Relaxed crystal structures

Li4WO5 (I4), relaxed in r2SCAN+U:
{"group": "I4", "cell": {"a": 6.561, "c": 4.107}, "sites": [["W", "2a", 0, 0, 0.03], ["O", "2a", 0, 0, 0.4781], ["O", "8c", 0.2731, 0.0869, -0.0225], ["Li", "8c", 0.184, 0.3994, -0.0104]]}

TiWO5 (Cm), relaxed in r2SCAN+U:
{"group": "Cm", "cell": {"a": 12.519, "b": 3.783, "c": 3.894, "beta": 90.47}, "sites": [["W", "2a", 0.145, 0, 0.07], ["Ti", "2a", 0.8482, 0, 0.9312], ["O", "2a", 0.0031, 0, 0.0014], ["O", "2a", 0.1467, 0, 0.5187], ["O", "2a", 0.8477, 0, 0.4977], ["O", "2a", 0.302, 0, -0.0036], ["O", "2a", 0.6692, 0, 0.0083]]}

MgWO4 (C2/m), relaxed in r2SCAN+U:
{"group": "C2/m", "cell": {"a": 12.539, "b": 3.823, "c": 6.659, "beta": 107.36}, "sites": [["W", "4i", 0.1054, 0, 0.7222], ["Mg", "4i", 0.1983, 0, 0.3124], ["O", "4i", 0.141, 0, -0.004], ["O", "4i", 0.2443, 0, 0.6514], ["O", "4i", 0.0485, 0, 0.3629], ["O", "4i", 0.383, 0, 0.3046]]}

TiWO5 (P4/n), relaxed in r2SCAN+U:
{"group": "P4/n", "origin": 2, "cell": {"a": 6.722, "c": 4.103}, "sites": [["W", "2c", 0.25, 0.25, 0.1799], ["Ti", "2b", 0.25, 0.75, 0.5], ["O", "2c", 0.25, 0.25, 0.7558], ["O", "8g", 0.2829, 0.5262, 0.2585]]}

TiWO5 (P4/nmm), relaxed in HSE06:
{"group": "P4/nmm", "origin": 2, "cell": {"a": 6.698, "c": 4.349}, "sites": [["Ti", "2a", 0.75, 0.25, 0], ["W", "2c", 0.25, 0.25, 0.3171], ["O", "2c", 0.25, 0.25, 0.7106], ["O", "8i", 0.25, 0.5259, 0.229]]}

ZrWO5 (P4/n), relaxed in r2SCAN+U:
{"group": "P4/n", "origin": 2, "cell": {"a": 6.984, "c": 4.016}, "sites": [["W", "2c", 0.25, 0.25, 0.1612], ["Zr", "2b", 0.25, 0.75, 0.5], ["O", "2c", 0.25, 0.25, 0.7252], ["O", "8g", 0.2864, 0.5163, 0.2342]]}

ZrWO5 (Pmmn), relaxed in r2SCAN+U:
{"group": "Pmmn", "origin": 2, "cell": {"a": 6.518, "b": 7.601, "c": 3.822}, "sites": [["Zr", "2a", 0.25, 0.25, 0.1245], ["W", "2b", 0.25, 0.75, 0.315], ["O", "2b", 0.25, 0.75, 0.7786], ["O", "4e", 0.25, 0.5039, 0.2601], ["O", "4f", 0.0445, 0.25, 0.7328]]}

TiWO5 (P4/n), relaxed in r2SCAN+U:
{"group": "P4/n", "origin": 2, "cell": {"a": 6.816, "c": 4.05}, "sites": [["Ti", "2c", 0.25, 0.25, 0.1763], ["W", "2b", 0.25, 0.75, 0.5], ["O", "2c", 0.25, 0.25, 0.7617], ["O", "8g", 0.2865, 0.5382, 0.2529]]}

CrWO5 (P4/n), relaxed in r2SCAN+U:
{"group": "P4/n", "origin": 2, "cell": {"a": 6.613, "c": 4.057}, "sites": [["W", "2c", 0.25, 0.25, 0.1918], ["Cr", "2b", 0.25, 0.75, 0.5], ["O", "2c", 0.25, 0.25, 0.76], ["O", "8g", 0.2768, 0.5325, 0.2602]]}

VWO5 (P4/nmm), relaxed in r2SCAN+U:
{"group": "P4/nmm", "origin": 2, "cell": {"a": 6.732, "c": 4.005}, "sites": [["V", "2a", 0.75, 0.25, 0], ["W", "2c", 0.25, 0.25, 0.3036], ["O", "2c", 0.25, 0.25, 0.744], ["O", "8i", 0.25, 0.5304, 0.2368]]}

NbWO5 (P4/n), relaxed in r2SCAN+U:
{"group": "P4/n", "origin": 2, "cell": {"a": 6.888, "c": 4.059}, "sites": [["W", "2c", 0.25, 0.25, 0.1633], ["Nb", "2b", 0.25, 0.75, 0.5], ["O", "2c", 0.25, 0.25, 0.7341], ["O", "8g", 0.2881, 0.5295, 0.2493]]}

TiWO5 (I4), relaxed in r2SCAN+U:
{"group": "I4", "cell": {"a": 19.62, "c": 3.785}, "sites": [["W", "8c", -0.0091, 0.1382, 0.04], ["W", "8c", 0.1395, 0.2653, 0], ["Ti", "8c", 0.2843, 0.129, 0.0009], ["Ti", "8c", 0.0091, 0.4064, 0], ["O", "8c", 0.0018, 0.1383, 0.5132], ["O", "8c", 0.0694, 0.0691, 0.0094], ["O", "8c", 0.0697, 0.2059, 0.0048], ["O", "8c", 0.2083, 0.0676, 0.0087], ["O", "8c", 0.2053, 0.2044, 0], ["O", "8c", 0.071, 0.3427, 0.0001], ["O", "8c", 0.3491, 0.068, 0], ["O", "8c", 0.2074, 0.3455, 0.0009], ["O", "8c", 0.3521, 0.2152, 0.0007], ["O", "8c", 0.0681, 0.4975, 0]]}

TiWO5 (P21/c), relaxed in r2SCAN+U:
{"group": "P2_1/n", "cell": {"a": 12.544, "b": 4.765, "c": 5.407, "beta": 103.13}, "sites": [["W", "4e", 0.1344, 0.2467, 0.2656], ["Ti", "4e", 0.6485, 0.7458, 0.2637], ["O", "4e", 0.0007, 0.1047, 0.2493], ["O", "4e", 0.1119, 0.5557, 0.4789], ["O", "4e", 0.6089, 0.0508, 0.4844], ["O", "4e", 0.2968, 0.443, 0.3617], ["O", "4e", 0.7953, 0.9196, 0.3774]]}

TiWO5 (P-1), relaxed in r2SCAN+U:
{"group": "P-1", "cell": {"a": 6.66, "b": 4.764, "c": 5.406, "alpha": 90.71, "beta": 102.2, "gamma": 109.89}, "sites": [["W", "2i", 0.2687, 0.384, 0.2675], ["Ti", "2i", 0.2974, 0.9083, 0.7632], ["O", "2i", 0.0016, 0.1063, 0.2474], ["O", "2i", 0.2176, 0.6644, 0.4771], ["O", "2i", 0.223, 0.5573, 0.9856], ["O", "2i", 0.5918, 0.7213, 0.3766], ["O", "2i", 0.592, 0.8609, 0.864]]}

TiWO5 (P-1), relaxed in HSE06:
{"group": "P-1", "cell": {"a": 6.646, "b": 4.762, "c": 5.415, "alpha": 90.61, "beta": 101.94, "gamma": 110.06}, "sites": [["W", "2i", 0.2705, 0.3828, 0.2674], ["Ti", "2i", 0.2985, 0.9061, 0.7597], ["O", "2i", 0.0022, 0.113, 0.2476], ["O", "2i", 0.2209, 0.6635, 0.4831], ["O", "2i", 0.2262, 0.5619, 0.9925], ["O", "2i", 0.5926, 0.7241, 0.3774], ["O", "2i", 0.5918, 0.8586, 0.8629]]}

VWO5 (P-1), relaxed in r2SCAN+U:
{"group": "P-1", "cell": {"a": 6.7, "b": 4.817, "c": 5.346, "alpha": 89.38, "beta": 103.67, "gamma": 112.32}, "sites": [["W", "2i", 0.2795, 0.3652, 0.2585], ["V", "2i", 0.2879, 0.8804, 0.755], ["O", "2i", 0.0015, 0.1118, 0.2556], ["O", "2i", 0.2241, 0.6737, 0.4814], ["O", "2i", 0.221, 0.5518, 0.9794], ["O", "2i", 0.5896, 0.7147, 0.3775], ["O", "2i", 0.6007, 0.8738, 0.8723]]}
